Relaxed crystal structures

LiLuTeS (P3m1), relaxed in r2SCAN+rVV10:
{"group": "P3m1", "cell": {"a": 4.114, "c": 6.872}, "sites": [["Li", "1a", 0, 0, 0], ["Lu", "1b", "1/3", "2/3", 0.4781], ["Te", "1c", "2/3", "1/3", 0.1997], ["S", "1a", 0, 0, 0.6548]]}

NaGaTeSe (I212121), relaxed in r2SCAN+rVV10:
{"group": "I2_12_12_1", "cell": {"a": 6.736, "b": 7.013, "c": 9.785}, "sites": [["Na", "4c", 0, 0.25, 0.0779], ["Ga", "4c", 0, 0.25, 0.6183], ["Te", "4a", 0.2878, 0, 0.25], ["Se", "4b", 0.25, 0.5667, 0]]}

MgZnTeSe (R3m), relaxed in r2SCAN+rVV10:
{"group": "R3m", "cell": {"a": 4.24, "c": 21.142}, "sites": [["Mg", "3a", 0, 0, 0], ["Zn", "3a", 0, 0, 0.5117], ["Te", "3a", 0, 0, 0.3878], ["Se", "3a", 0, 0, 0.8789]]}
